Relaxed structures from a DFT study of these cases:
- an O vacancy with added S near the interface of amorphous Al2O3 on amorphous InGa3Zn2O8
- an O vacancy near the interface of amorphous Al2O3 on amorphous InGa3Zn2O8

They can include metastable forms and reference structures, such as a clean host or a free molecule. Learned potentials proposed many of the starting structures, and made any amorphous part.

A periodic cell (Al52Ga30In10O157SZn20, charge +4), relaxed in r2SCAN:
270
Lattice="11 0 0 0 11 0 0 0 25.3497" pbc="T T T"
Ga 8.366 3.879 0.231
O 7.885 9.397 0.234
O 0.295 9.922 0.305
In 2.516 3.903 0.445
Zn 7.593 0.346 0.73
Zn 3.621 0.682 0.697
O 5.591 7.164 0.663
Ga 9.6 9.105 0.945
Ga 5.54 5.208 0.969
Ga 3.423 7.321 1.016
O 5.814 3.199 1.221
O 8.942 5.447 1.172
O 3.684 5.456 1.205
O 1.522 7.74 1.224
In 10.985 6.206 1.262
O 9.001 2.826 1.623
O 2.993 2.292 1.681
Zn 10.945 2.877 1.719
O 0.387 1 1.793
O 3.295 10.128 1.762
Zn 1.446 9.721 1.924
O 8.996 10.568 2.142
O 6.265 0.344 2.166
O 0.776 4.485 2.347
O 9.854 7.791 2.342
Ga 6.027 2.079 2.624
O 6.004 5.509 2.801
Zn 8.297 6.391 2.784
O 3.944 7.825 2.777
O 7.237 7.995 3.026
Ga 10.295 0.388 3.171
Zn 8.676 3.662 3.287
Ga 5.62 7.277 3.341
In 7.285 10.004 3.438
Ga 2.79 1.997 3.452
Ga 3.856 9.889 3.477
O 0.371 9.832 3.619
Zn 4.743 4.539 3.848
O 7.261 2.443 3.95
O 4.62 2.516 3.851
O 0.933 6.728 3.913
Ga 10.692 8.087 3.968
Ga 1.251 4.834 4.091
O 2.845 0.351 4.174
O 9.993 1.856 4.293
O 8.693 5.227 4.323
Zn 2.775 7.165 4.278
O 5.43 9.776 4.403
O 1.752 2.978 4.577
O 3.131 5.245 4.739
O 8.623 10.672 4.919
O 2.97 8.91 5.047
Zn 1.594 10.309 5.145
Ga 8.283 1.506 5.214
O 5.197 7.233 5.173
Ga 5.432 2.416 5.557
O 5.819 4.232 5.597
O 10.011 8.006 5.65
Zn 10.661 2.925 5.846
O 0.499 4.702 5.836
Ga 4.654 8.864 5.972
O 6.626 1.163 6.155
In 7.726 4.91 6.202
Zn 4.689 5.83 6.31
O 8.748 2.848 6.502
In 2.409 3.837 6.521
Zn 10.665 6.309 6.543
O 3.984 2.414 6.729
In 9.028 9.536 6.659
O 0.51 10.31 6.696
O 4.521 10.423 7.02
O 6.999 9.101 7.138
O 9.105 5.744 7.446
Ga 6.312 10.792 7.409
O 0.903 2.507 7.482
O 6.204 5.996 7.533
O 1.177 7.071 7.497
Zn 1.458 0.637 7.675
O 3.591 5.111 7.761
O 4.174 7.999 7.78
Ga 0.745 8.784 7.789
O 8.657 0.198 8.021
Ga 4.366 1.834 8.423
In 7.95 2.172 8.438
Zn 2.78 6.787 8.557
O 10.018 8.98 8.577
O 6.041 1.127 8.731
In 6.158 7.78 8.703
Ga 3.81 9.735 8.677
O 3.041 0.671 8.831
O 7.049 3.999 8.785
Ga 5.322 4.747 8.837
O 1.986 9.394 8.95
Ga 0.246 2.684 9.224
Zn 8.788 5.124 9.224
O 0.12 0.808 9.648
O 4.365 3.24 9.604
O 9.542 3.215 9.599
O 5.464 9.615 9.603
Ga 9.489 10.801 9.701
O 7.801 7.142 9.834
Ga 9.47 7.861 9.972
O 1.397 3.845 10.087
O 5.168 6.121 10.066
O 10.235 6.245 10.226
Zn 1.808 0.014 10.279
Zn 6.256 0.142 10.542
O 8.144 0.916 10.514
O 2.443 6.933 10.621
Ga 3.025 3.259 10.843
O 9.555 9.4 11.068
In 0.867 5.561 11.187
O 2.997 9.854 11.231
Zn 7.027 6.057 11.261
O 2.352 1.65 11.485
In 8.935 2.554 11.618
Ga 4.167 6.443 11.655
O 7.62 4.308 11.767
Ga 2.192 8.402 11.862
O 5.239 0.927 11.99
O 3.421 4.671 11.969
O 5.837 7.157 12.282
O 10.407 4.056 12.408
Zn 3.629 0.111 12.515
O 10.268 1.27 12.764
Ga 1.081 1.376 12.841
O 0.567 8.257 12.797
Ga 9.758 9.006 12.889
O 3.349 7.545 13.037
O 1.188 5.676 13.259
O 8.444 7.722 13.309
Ga 6.062 1.676 13.397
O 7.88 2.169 13.537
Al 7.242 4.133 13.486
Ga 6.628 8.287 13.5
O 1.937 10.916 13.532
O 5.615 3.472 13.57
Zn 3.835 4.116 13.74
S 9.516 4.612 13.812
O 6.602 10.102 13.777
O 1.597 2.773 13.892
Al 0.62 4.192 13.966
Al 0.886 7.142 14.2
O 9.787 10.118 14.356
Ga 9.399 1.014 14.507
O 7.175 5.621 14.486
Al 3.757 7.582 14.831
O 4.149 5.743 14.968
Al 8.743 6.692 14.979
O 10.422 7.42 15.091
O 5.724 7.679 15.082
O 3.459 9.369 15.142
O 5.523 1.315 15.165
Al 2.065 10.475 15.223
O 2.115 6.953 15.406
Al 6.535 10.84 15.358
O 10.566 2.13 15.634
O 3.316 3.475 15.593
Al 5.801 5.843 15.609
O 0.958 4.367 15.742
Al 1.629 2.579 15.805
Al 10.007 9.029 15.845
O 8.138 0.426 15.89
Al 2.62 5.256 15.914
O 2.329 0.994 16.05
O 8.332 8.246 15.971
Al 4.859 2.721 16.149
O 0.7 9.707 16.085
O 9.015 5.188 16.241
Al 9.852 3.59 16.436
O 5.89 4.15 16.385
O 5.842 9.807 16.572
Al 6.712 8.212 16.713
Al 4.167 9.377 16.789
O 8.207 2.912 16.912
Al 7.466 4.54 17.146
O 6.751 6.383 17.103
O 4.152 7.664 17.068
Al 8.084 1.264 17.469
O 4.409 1.99 17.661
O 2.677 5.346 17.657
O 2.972 10.228 17.65
O 1.618 2.641 17.761
Al 1.201 9.653 17.823
Al 2.79 1.059 17.933
O 10.394 3.541 18.18
Al 2.978 7.025 18.192
O 10.325 9.149 18.201
O 6.663 0.661 18.317
O 1.514 7.986 18.294
Al 1.365 4.377 18.435
O 7.011 8.525 18.45
O 9.495 0.869 18.472
O 1.03 0.282 18.605
Al 0.039 1.866 18.593
O 0.237 5.732 18.656
O 7.768 4.828 18.884
Al 7.394 6.794 18.869
Al 10.862 7.47 18.971
Al 9.594 5.061 19.113
O 9.142 6.865 19.109
Al 5.257 1.613 19.201
Al 6.519 10.083 19.318
Al 9.574 10.295 19.371
O 3.512 0.985 19.672
O 4.88 9.365 19.669
O 3.607 6.811 19.809
O 6.096 2.966 20.137
O 2.03 4.269 20.13
O 6.105 6.415 20.052
O 8.062 10.108 20.233
O 0.586 1.964 20.285
Al 1.12 0.196 20.501
O 5.812 0.499 20.606
Al 6.18 4.718 20.601
Al 5.04 7.82 20.629
O 2.248 9.783 20.611
O 0.301 7.492 20.72
Al 3.941 10.534 20.678
O 9.912 4.665 20.782
O 10.563 10.372 20.797
Al 3.064 5.535 20.866
Al 1.444 3.05 21.314
Al 6.672 1.828 21.495
O 4.476 4.639 21.455
Al 0.161 5.818 21.648
Al 1.857 8.223 21.574
O 6.394 8.545 21.628
O 1.918 6.328 21.941
O 3.73 8.202 21.902
Al 7.731 9.595 21.904
O 8.348 2.355 21.988
O 7.278 4.902 22.048
Al 8.925 4.176 22.192
O 1.129 0.448 22.291
O 2.821 2.446 22.285
O 0.621 4.062 22.461
O 4.043 10.934 22.498
Al 10.739 10.226 22.621
Al 4.236 3.402 22.713
O 9.215 9.088 22.732
O 7.206 0.119 22.849
O 9.884 6.063 22.831
O 5.729 2.474 22.86
Al 2.608 0.821 23.075
O 0.935 8.874 23.06
O 5.108 6.423 23.427
Al 8.549 1.368 23.481
Al 6.694 5.791 23.478
Al 4.308 7.953 23.523
Al 9.344 7.514 23.581
Al 5.491 10.836 23.553
O 10.056 0.503 23.896
O 9.35 3.762 23.952
Al 0.111 3.997 24.112
O 7.676 7.14 24.071
O 5.498 9.165 24.147
O 4.134 3.529 24.463
O 2.179 0.557 24.725
O 2.971 8.029 24.66
Al 5.779 2.616 24.789
O 6.71 4.588 24.832
Al 1.144 8.422 24.812
O 5.184 0.893 24.92
O 7.605 1.938 24.883
O 0.985 5.202 25.033
O 10.359 7.731 25.02
O 0.589 2.621 25.114
Al 6.679 8.223 25.096
Al 0.473 0.773 25.263

A periodic cell (Al52Ga30In10O157SZn20), relaxed in r2SCAN:
270
Lattice="11 0 0 0 11 0 0 0 25.3497" pbc="T T T"
O 7.851 9.378 0.224
Ga 8.346 3.91 0.253
O 0.255 9.902 0.274
In 2.491 3.914 0.443
Zn 7.546 0.326 0.725
Zn 3.575 0.694 0.687
O 5.605 7.201 0.762
Ga 9.566 9.085 0.931
Ga 5.526 5.242 0.972
Ga 3.394 7.345 1.021
O 5.771 3.198 1.22
O 3.667 5.477 1.167
O 8.92 5.466 1.195
O 1.48 7.728 1.203
In 10.954 6.186 1.263
O 8.961 2.831 1.637
O 2.97 2.305 1.68
Zn 10.91 2.862 1.717
O 3.28 10.097 1.703
O 0.338 0.978 1.756
Zn 1.425 9.73 1.884
O 8.963 10.551 2.135
O 6.266 0.365 2.199
O 0.773 4.462 2.339
O 9.846 7.796 2.331
Ga 6.039 2.11 2.633
O 5.997 5.517 2.808
Zn 8.29 6.406 2.828
O 3.897 7.829 2.785
O 7.244 8.008 3.122
Ga 10.265 0.378 3.159
Zn 8.691 3.708 3.299
Ga 5.6 7.302 3.303
Ga 3.836 9.864 3.427
Ga 2.828 2.042 3.464
In 7.278 10.023 3.49
O 0.371 9.842 3.58
O 4.647 2.566 3.876
Zn 4.77 4.596 3.92
O 0.951 6.722 3.874
Ga 10.717 8.084 3.946
O 7.27 2.482 3.96
O 2.871 0.362 4.095
Ga 1.263 4.82 4.09
O 10.017 1.881 4.253
O 8.713 5.246 4.368
Zn 2.788 7.149 4.369
O 5.398 9.789 4.385
O 1.751 2.953 4.596
O 3.102 5.214 4.7
O 8.678 10.712 4.914
O 2.924 8.948 5.037
O 5.102 7.252 5.136
Zn 1.593 10.406 5.09
Ga 8.328 1.552 5.205
Ga 5.51 2.485 5.569
O 5.913 4.296 5.633
O 10.03 8.022 5.612
Zn 10.746 2.892 5.85
O 0.527 4.707 5.84
Ga 4.598 8.889 5.96
O 6.671 1.173 6.115
In 7.819 4.97 6.31
Zn 4.821 5.887 6.389
O 8.813 2.85 6.509
In 2.451 3.885 6.555
Zn 10.746 6.358 6.552
O 0.538 10.344 6.635
O 4.068 2.472 6.743
In 9.15 9.612 6.685
O 4.535 10.479 6.977
O 7.101 9.209 7.157
O 1.409 7.074 7.333
O 0.975 2.459 7.441
Ga 6.309 10.839 7.375
O 9.224 5.798 7.532
O 6.319 6.114 7.627
Ga 0.917 8.763 7.643
Zn 1.522 0.587 7.76
O 3.686 5.123 7.762
O 4.208 8.088 7.79
O 8.905 0.23 8.137
O 10.199 8.783 8.355
Ga 4.485 1.955 8.452
In 8.081 2.185 8.495
Zn 2.888 6.749 8.642
O 6.152 1.177 8.702
In 6.193 7.9 8.73
Ga 3.87 9.838 8.672
O 7.143 4.017 8.759
O 2.023 9.609 8.802
O 3.18 0.782 8.891
Ga 5.464 4.874 8.891
Ga 0.386 2.744 9.218
Zn 8.847 5.032 9.231
O 9.672 3.238 9.555
O 5.499 9.751 9.608
O 0.285 0.902 9.718
O 4.565 3.329 9.671
O 1.661 3.969 9.751
Ga 9.566 7.972 9.814
Ga 9.611 0.028 9.876
O 4.984 6.32 10.008
O 7.792 7.633 9.986
Zn 1.939 0.061 10.344
O 9.992 6.282 10.43
O 2.079 6.959 10.503
Zn 6.339 0.264 10.577
O 8.23 1.095 10.579
Ga 3.1 3.328 10.78
O 9.883 9.498 10.954
In 0.769 5.417 11.098
O 3.023 9.783 11.243
O 2.499 1.725 11.474
Zn 8.076 6.451 11.493
In 9.141 2.684 11.848
O 7.916 4.504 11.777
Ga 4.516 6.25 11.774
Ga 2.243 8.263 11.82
O 0.071 3.588 11.987
O 3.507 4.651 12.018
O 5.348 0.979 12.081
Zn 3.741 0.082 12.506
O 6.211 6.446 12.61
O 10.384 1.058 12.79
Ga 1.151 1.462 12.759
Ga 9.898 9.089 12.792
O 3.622 7.489 12.875
O 8.545 7.777 12.935
O 0.676 8.324 12.936
O 0.959 5.687 13.193
Al 7.042 4.874 13.281
Ga 6.24 1.859 13.407
O 8.039 1.689 13.466
O 5.803 3.647 13.52
O 2.039 10.984 13.481
Ga 6.845 8.082 13.699
Zn 3.883 3.997 13.773
Al 0.449 4.104 13.75
O 6.583 9.877 13.802
O 1.563 2.747 13.958
Al 0.768 7.068 14.232
S 9.333 4.255 14.331
O 9.711 9.971 14.389
Ga 9.429 0.879 14.523
Al 3.771 7.527 14.726
O 7.258 5.762 14.835
O 4.166 5.689 14.975
O 5.574 1.354 15.12
O 5.668 7.64 15.143
O 3.421 9.299 15.092
Al 2.046 10.455 15.144
O 2.138 6.906 15.271
O 10.378 7.259 15.27
Al 6.511 10.793 15.285
O 3.344 3.409 15.576
Al 8.839 6.345 15.583
O 0.965 4.346 15.679
O 10.539 1.942 15.82
Al 1.55 2.547 15.787
Al 5.732 5.848 15.811
O 8.099 0.295 15.943
Al 2.572 5.2 15.859
Al 9.962 8.944 15.896
O 2.297 0.952 16.038
O 8.281 8.111 16.018
O 0.687 9.648 16.019
Al 4.845 2.663 16.189
Al 9.692 3.457 16.465
O 5.798 4.138 16.532
O 5.792 9.798 16.541
Al 4.125 9.322 16.743
Al 6.656 8.215 16.785
O 8.95 5.159 16.97
O 8.056 2.819 17.053
O 4.131 7.626 17.107
O 6.639 6.391 17.291
Al 7.308 4.414 17.422
Al 8.011 1.136 17.503
O 2.631 5.32 17.614
O 2.946 10.18 17.616
O 4.385 1.907 17.673
O 1.611 2.6 17.747
Al 1.184 9.614 17.753
Al 2.751 1.008 17.902
O 10.257 9.103 18.115
O 10.371 3.454 18.187
Al 2.928 6.984 18.194
O 1.464 7.955 18.244
O 6.596 0.587 18.381
Al 1.286 4.345 18.378
O 9.45 0.798 18.482
Al 0.007 1.798 18.532
O 6.989 8.569 18.5
O 0.993 0.219 18.564
O 0.178 5.718 18.566
Al 9.52 5.061 18.968
Al 7.32 6.848 18.983
Al 10.822 7.431 18.961
O 7.566 4.775 19.139
O 9.068 6.86 19.128
Al 5.199 1.541 19.236
Al 6.459 10.055 19.437
Al 9.534 10.234 19.356
O 3.452 0.927 19.679
O 4.801 9.344 19.665
O 3.515 6.797 19.825
O 1.954 4.254 20.098
O 6.029 6.451 20.14
O 0.563 1.902 20.239
O 6.018 2.904 20.155
O 8.051 10.121 20.272
Al 1.088 0.15 20.468
Al 6.212 4.699 20.554
O 2.191 9.734 20.602
O 5.763 0.457 20.663
O 9.869 4.688 20.686
O 0.28 7.476 20.679
Al 4.975 7.835 20.67
Al 3.867 10.472 20.697
O 10.543 10.314 20.767
Al 3.01 5.496 20.872
Al 1.374 3.023 21.268
O 4.441 4.603 21.421
Al 6.636 1.814 21.507
Al 1.808 8.148 21.548
Al 0.118 5.823 21.557
O 6.331 8.612 21.618
O 3.667 8.201 21.916
Al 7.69 9.589 21.925
O 8.318 2.35 21.987
O 1.869 6.245 21.979
O 7.255 4.879 22.055
Al 8.941 4.213 22.159
O 1.089 0.417 22.268
O 2.76 2.45 22.269
O 0.478 3.972 22.418
O 3.985 10.927 22.51
Al 10.71 10.187 22.591
Al 4.199 3.393 22.691
O 9.182 9.065 22.733
O 9.841 6.035 22.774
O 7.176 0.113 22.879
O 5.692 2.463 22.87
O 0.893 8.836 23.043
Al 2.554 0.825 23.058
Al 8.514 1.375 23.483
Al 6.64 5.771 23.465
O 5.066 6.396 23.465
Al 4.271 7.914 23.517
Al 9.309 7.477 23.559
Al 5.445 10.808 23.553
O 10.02 0.492 23.876
O 9.3 3.773 23.962
Al 0.066 3.974 24.094
O 7.64 7.12 24.056
O 5.443 9.146 24.168
O 4.085 3.495 24.448
O 2.132 0.563 24.71
O 2.936 8.021 24.657
Al 5.745 2.605 24.792
O 6.68 4.589 24.847
Al 1.106 8.39 24.791
O 5.158 0.874 24.925
O 7.571 1.926 24.891
O 0.945 5.18 25.013
O 10.323 7.699 24.998
O 0.54 2.607 25.105
Al 6.638 8.199 25.089
Al 0.422 0.762 25.238

A periodic cell (Al52Ga30In10O157SZn20), relaxed in r2SCAN:
270
Lattice="11 0 0 0 11 0 0 0 25.3497" pbc="T T T"
Ga 8.36 3.884 0.241
O 7.867 9.365 0.243
O 0.282 9.897 0.284
In 2.508 3.898 0.432
Zn 7.566 0.317 0.713
Zn 3.608 0.692 0.694
O 5.639 7.185 0.794
Ga 9.586 9.078 0.942
Ga 5.543 5.223 0.96
Ga 3.4 7.323 1.022
O 5.781 3.181 1.211
O 8.934 5.444 1.183
O 3.684 5.461 1.169
O 1.493 7.716 1.219
In 10.964 6.174 1.269
O 8.98 2.807 1.625
O 2.986 2.302 1.688
Zn 10.927 2.86 1.711
O 3.294 10.112 1.728
O 0.369 0.977 1.761
Zn 1.446 9.72 1.895
O 8.987 10.545 2.141
O 6.276 0.338 2.179
O 0.773 4.458 2.352
O 9.863 7.784 2.35
Ga 6.043 2.081 2.616
O 6.016 5.484 2.799
Zn 8.305 6.4 2.798
O 3.914 7.828 2.773
O 7.26 7.992 3.132
Ga 10.295 0.368 3.153
Zn 8.685 3.692 3.273
Ga 5.616 7.274 3.262
Ga 3.849 9.867 3.446
Ga 2.822 2.015 3.466
In 7.29 10.008 3.474
O 0.385 9.826 3.595
O 7.284 2.444 3.936
O 4.654 2.526 3.866
Zn 4.773 4.556 3.887
O 0.973 6.714 3.901
Ga 10.734 8.066 3.965
O 2.863 0.347 4.129
Ga 1.28 4.81 4.096
O 10.034 1.848 4.266
O 8.736 5.236 4.329
Zn 2.826 7.132 4.34
O 5.415 9.805 4.4
O 1.757 2.939 4.6
O 3.123 5.195 4.681
O 8.668 10.681 4.925
O 2.945 8.924 5.041
O 5.122 7.238 5.105
Zn 1.598 10.358 5.119
Ga 8.339 1.529 5.19
Ga 5.51 2.452 5.555
O 5.928 4.256 5.602
O 10.08 8.008 5.652
Zn 10.745 2.888 5.848
O 0.552 4.696 5.85
Ga 4.625 8.87 5.951
O 6.69 1.169 6.128
In 7.831 4.979 6.246
Zn 4.84 5.848 6.336
O 8.803 2.861 6.473
In 2.454 3.843 6.557
Zn 10.775 6.327 6.589
O 4.073 2.431 6.735
In 9.155 9.585 6.687
O 0.554 10.305 6.68
O 4.556 10.466 6.986
O 7.118 9.172 7.192
O 0.958 2.433 7.445
Ga 6.337 10.813 7.364
O 9.222 5.763 7.496
O 1.364 7.044 7.5
O 6.331 6.061 7.581
O 3.706 5.086 7.714
Ga 0.881 8.748 7.74
Zn 1.534 0.582 7.754
O 4.238 8.076 7.755
O 8.875 0.249 8.086
Ga 4.488 1.918 8.444
In 8.06 2.205 8.432
O 10.153 8.861 8.461
Zn 2.987 6.737 8.615
O 6.155 1.143 8.702
In 6.205 7.83 8.738
Ga 3.885 9.806 8.665
O 3.175 0.76 8.904
O 7.138 4.005 8.872
Ga 5.459 4.834 8.866
O 2.044 9.574 8.856
Ga 0.374 2.744 9.229
Zn 8.794 5.132 9.246
O 9.639 3.233 9.496
O 5.504 9.682 9.629
O 0.252 0.889 9.741
O 4.567 3.284 9.664
O 1.726 3.938 9.674
Ga 9.593 10.955 9.799
O 4.933 6.289 9.918
O 7.827 7.29 9.915
Ga 9.539 7.908 9.884
Zn 1.925 0.074 10.346
O 10.157 6.256 10.327
Zn 6.33 0.224 10.548
O 8.226 1.025 10.578
O 2.352 6.985 10.593
Ga 3.122 3.303 10.787
In 0.926 5.481 10.938
O 9.765 9.475 10.977
O 2.996 9.822 11.292
O 2.457 1.739 11.539
In 9.129 2.673 11.655
O 0.089 3.575 11.736
Ga 4.321 6.409 11.679
Zn 7.708 6.375 11.659
O 7.935 4.462 11.914
Ga 2.201 8.339 11.911
O 5.291 0.959 12.017
O 3.474 4.681 11.979
O 5.973 6.963 12.364
Zn 3.686 0.105 12.544
Ga 1.115 1.462 12.835
Ga 9.797 9.058 12.815
O 10.294 1.227 12.862
O 8.427 7.815 12.949
O 0.597 8.312 12.915
O 3.45 7.497 13.011
O 1.014 5.677 13.088
Ga 6.111 1.799 13.382
Al 0.436 4.08 13.367
O 7.931 2.174 13.546
Ga 6.662 8.236 13.549
O 1.965 10.986 13.526
O 5.753 3.608 13.562
Al 7.447 4.176 13.598
Zn 3.921 4.161 13.765
O 6.546 10.042 13.793
O 1.44 2.835 14.015
Al 0.762 7.022 14.179
S 9.592 4.393 14.397
O 9.698 10.053 14.363
Ga 9.422 0.995 14.579
O 7.296 5.609 14.735
Al 3.718 7.513 14.844
O 4.158 5.71 15.038
O 5.498 1.354 15.12
O 5.721 7.638 15.114
O 3.379 9.311 15.12
O 10.357 7.307 15.172
Al 2.013 10.467 15.203
O 2.059 6.815 15.309
Al 6.478 10.851 15.332
Al 8.823 6.396 15.541
O 3.284 3.447 15.561
Al 5.797 5.814 15.706
Al 9.958 8.968 15.82
O 8.082 0.404 15.899
O 10.556 1.958 15.86
Al 1.483 2.547 15.858
O 2.292 0.978 16.043
Al 2.554 5.165 15.957
O 8.304 8.144 16.025
O 0.644 9.674 16.061
Al 4.794 2.696 16.177
O 0.912 4.282 16.21
Al 9.886 3.575 16.529
O 5.834 4.113 16.493
O 5.779 9.805 16.537
Al 6.654 8.208 16.735
Al 4.108 9.363 16.761
O 8.992 5.22 16.949
O 8.164 2.881 17.004
O 4.086 7.654 17.04
O 6.665 6.381 17.22
Al 7.357 4.434 17.378
Al 8.057 1.214 17.499
O 2.915 10.201 17.629
O 4.378 1.925 17.669
O 2.726 5.334 17.692
Al 1.145 9.614 17.806
Al 2.743 1.021 17.946
O 1.614 2.522 17.854
Al 2.949 7.009 18.211
O 10.281 9.106 18.206
O 6.624 0.62 18.337
O 10.376 3.46 18.293
Al 1.263 4.359 18.273
O 1.478 7.959 18.265
O 9.453 0.812 18.51
O 6.968 8.563 18.456
O 0.972 0.199 18.642
Al 0.018 1.804 18.627
O 0.177 5.742 18.592
Al 7.327 6.852 18.948
Al 9.531 5.08 19.016
Al 10.824 7.442 18.998
O 7.58 4.785 19.108
Al 5.216 1.558 19.223
O 9.063 6.872 19.167
Al 6.476 10.072 19.39
Al 9.545 10.246 19.394
O 3.489 0.923 19.686
O 4.828 9.35 19.672
O 3.541 6.837 19.841
O 6.035 2.918 20.142
O 1.946 4.267 20.07
O 6.044 6.46 20.114
O 0.555 1.882 20.329
O 8.042 10.079 20.263
Al 1.077 0.134 20.53
Al 6.225 4.712 20.534
O 5.808 0.468 20.635
O 2.201 9.732 20.622
O 9.87 4.698 20.724
O 0.287 7.479 20.715
Al 4.994 7.838 20.683
Al 3.877 10.468 20.702
Al 3.015 5.495 20.833
O 10.519 10.33 20.83
Al 1.405 3.053 21.258
O 4.452 4.613 21.404
Al 6.647 1.827 21.492
Al 0.144 5.817 21.582
Al 1.826 8.139 21.566
O 6.333 8.576 21.673
O 3.686 8.217 21.933
Al 7.695 9.565 21.926
O 8.327 2.345 21.986
O 7.26 4.885 22.049
O 1.905 6.247 21.975
Al 8.938 4.207 22.17
O 1.111 0.371 22.327
O 2.779 2.445 22.261
O 0.53 3.997 22.428
O 4.017 10.933 22.508
Al 10.714 10.166 22.636
Al 4.211 3.402 22.676
O 9.876 6.025 22.817
O 9.182 9.051 22.758
O 7.192 0.094 22.884
O 5.706 2.471 22.858
Al 2.583 0.827 23.07
O 0.898 8.807 23.067
Al 8.525 1.359 23.477
Al 6.648 5.768 23.465
O 5.072 6.385 23.502
Al 4.289 7.911 23.527
Al 9.322 7.466 23.58
Al 5.468 10.793 23.556
O 10.026 0.482 23.903
O 9.32 3.754 23.956
Al 0.084 3.984 24.091
O 7.652 7.104 24.073
O 5.452 9.14 24.2
O 4.099 3.493 24.438
O 2.165 0.576 24.727
O 2.952 8.013 24.671
Al 5.759 2.602 24.775
O 6.695 4.57 24.838
Al 1.121 8.378 24.806
O 5.177 0.872 24.917
O 7.585 1.921 24.883
O 0.965 5.18 25.025
O 10.331 7.697 25.025
O 0.56 2.611 25.104
Al 6.654 8.187 25.103
Al 0.45 0.761 25.24
